Relaxed surfaces of Sc4CO3 (C2/m)

Miller indices refer to the conventional cell with roughly a = 10.6 Å, b = 3.2 Å, c = 5.5 Å, beta = 100.1°. A slab's termination, or an adsorbate's site, needn't be the most stable one. Unless it was free, the lattice is the bulk crystal's, which may come from another functional.

A (001) slab with Sc8O6 beyond the crystal's formula (2 C, 12 O and 16 Sc atoms), relaxed in r2SCAN:
30
Lattice="3.1874 0 0 0 10.5575 0 0 0 25.7644" pbc="T T F"
O 1.594 0.71 7.919
Sc 0 1.899 8.212
Sc 1.594 7.213 8.233
O 0 8.571 8.878
O 1.594 3.21 8.987
Sc 0 4.781 9.483
Sc 1.594 9.969 9.461
C 1.594 6.197 10.13
Sc 0 7.586 10.859
Sc 1.594 2.393 10.966
O 0 3.857 11.561
O 1.594 9.071 11.578
Sc 1.594 5.273 12.152
Sc 0 10.548 12.155
O 1.594 1.417 12.899
O 0 6.696 12.866
Sc 0 2.84 13.613
Sc 1.594 8.123 13.609
O 1.594 4.256 14.203
O 0 9.6 14.186
Sc 0 5.721 14.799
Sc 1.594 0.527 14.905
C 0 1.916 15.635
Sc 1.594 3.333 16.281
Sc 0 8.702 16.304
O 0 4.903 16.777
O 1.594 10.1 16.886
Sc 0 0.9 17.531
Sc 1.594 6.215 17.552
O 0 7.403 17.845

A (001) slab with Sc10O8 beyond the crystal's formula (2 C, 14 O and 18 Sc atoms), relaxed in r2SCAN:
34
Lattice="5.5141 0 0 -1.8424 6.1027 0 0 0 27.2146" pbc="T T F"
Sc 3.01 5.948 7.652
O 0.135 1.541 8.35
O -0.932 4.902 8.396
Sc 1.981 0.58 8.815
Sc 0.769 3.562 8.867
O 1.885 5.516 9.451
O 2.666 2.474 9.595
Sc 4.507 1.429 10.237
Sc 3.624 4.35 10.202
C -0.007 3.333 10.875
Sc 1.811 2.246 11.592
Sc 0.977 5.231 11.567
O 3.668 1.125 12.318
O 2.75 4.133 12.295
Sc -0.907 3.064 12.871
Sc 3.643 6.091 12.929
O 0.896 1.935 13.607
O -0.025 4.987 13.607
Sc 2.699 0.807 14.343
Sc 1.821 3.882 14.286
O 3.638 2.746 14.896
O 2.714 5.84 14.92
Sc -0.019 1.624 15.623
Sc -1.027 4.742 15.647
C 1.799 0.537 16.34
Sc 2.799 2.442 16.977
Sc 1.84 5.623 17.013
O 4.64 1.396 17.62
O 3.579 4.457 17.763
Sc 1.024 0.309 18.348
Sc -0.188 3.29 18.4
O 0.882 5.071 18.818
O 1.657 2.33 18.864
Sc 2.454 4.026 19.562

A (001) slab with CSc4O2 beyond the crystal's formula (2 C, 5 O and 8 Sc atoms), relaxed in r2SCAN:
15
Lattice="3.1874 0 0 1.5937 5.2788 0 0 0 24.3142" pbc="T T F"
Sc 3.187 1.982 7.493
O 1.594 3.309 8.152
Sc 3.187 4.814 8.722
C 3.187 0.961 9.415
Sc 1.594 2.341 10.111
O 3.187 3.859 10.844
Sc 3.187 0.01 11.402
O 1.594 1.417 12.157
Sc 3.187 2.825 12.912
O 1.594 4.254 13.471
Sc 1.594 0.494 14.203
C 3.187 1.874 14.899
Sc 1.594 3.299 15.593
O 3.187 4.805 16.162
Sc 3.187 0.853 16.821

A (001) slab with Sc2O3 beyond the crystal's formula (2 C, 9 O and 10 Sc atoms), relaxed in r2SCAN:
21
Lattice="3.1874 0 0 1.5937 5.2788 0 0 0 28.3855" pbc="T T F"
O 3.187 3.118 7.695
Sc 1.594 4.206 8.176
O 1.594 0.399 8.784
Sc 3.187 1.806 9.402
O 1.594 3.304 10.06
Sc 3.187 4.805 10.858
C 3.187 0.942 11.46
Sc 1.594 2.336 12.109
O 3.187 3.83 12.895
Sc 3.187 0.017 13.468
O 1.594 1.417 14.193
Sc 3.187 2.817 14.917
O 1.594 4.283 15.49
Sc 1.594 0.499 16.277
C 3.187 1.893 16.926
Sc 1.594 3.308 17.528
O 3.187 4.81 18.325
Sc 3.187 1.028 18.984
O 1.594 2.436 19.601
Sc 3.187 3.908 20.21
O 1.594 4.996 20.69

A (001) slab (6 C, 18 O and 24 Sc atoms), relaxed in r2SCAN:
48
Lattice="3.1874 0 0 0 10.5575 0 0 0 31.1966" pbc="T T F"
O 1.594 0.749 7.698
Sc 0 1.866 8.184
Sc 1.594 7.263 8.22
O 1.594 3.313 8.908
O 0 8.603 8.873
Sc 0 4.8 9.424
Sc 1.594 10.14 9.385
C 1.594 6.238 10.127
C 0 0.955 10.187
Sc 0 7.619 10.83
Sc 1.594 2.363 10.856
O 0 3.852 11.561
O 1.594 9.13 11.57
Sc 1.594 5.293 12.131
Sc 0 10.553 12.151
O 1.594 1.405 12.878
O 0 6.69 12.884
Sc 0 2.825 13.615
Sc 1.594 8.095 13.61
O 1.594 4.276 14.197
O 0 9.552 14.184
Sc 1.594 0.486 14.945
Sc 0 5.769 14.942
C 0 1.891 15.599
C 1.594 7.167 15.597
Sc 1.594 3.289 16.255
Sc 0 8.573 16.252
O 0 4.782 17
O 1.594 10.064 17.012
Sc 0 0.964 17.586
Sc 1.594 6.233 17.582
O 1.594 2.369 18.313
O 0 7.654 18.319
Sc 1.594 9.063 19.046
Sc 0 3.766 19.066
O 1.594 5.206 19.635
O 0 10.486 19.627
Sc 0 6.695 20.341
Sc 1.594 1.44 20.366
C 1.594 8.103 21.009
C 0 2.821 21.069
Sc 1.594 4.258 21.772
Sc 0 9.476 21.811
O 1.594 0.455 22.323
O 0 5.745 22.288
Sc 0 1.795 22.976
Sc 1.594 7.192 23.013
O 0 8.309 23.499
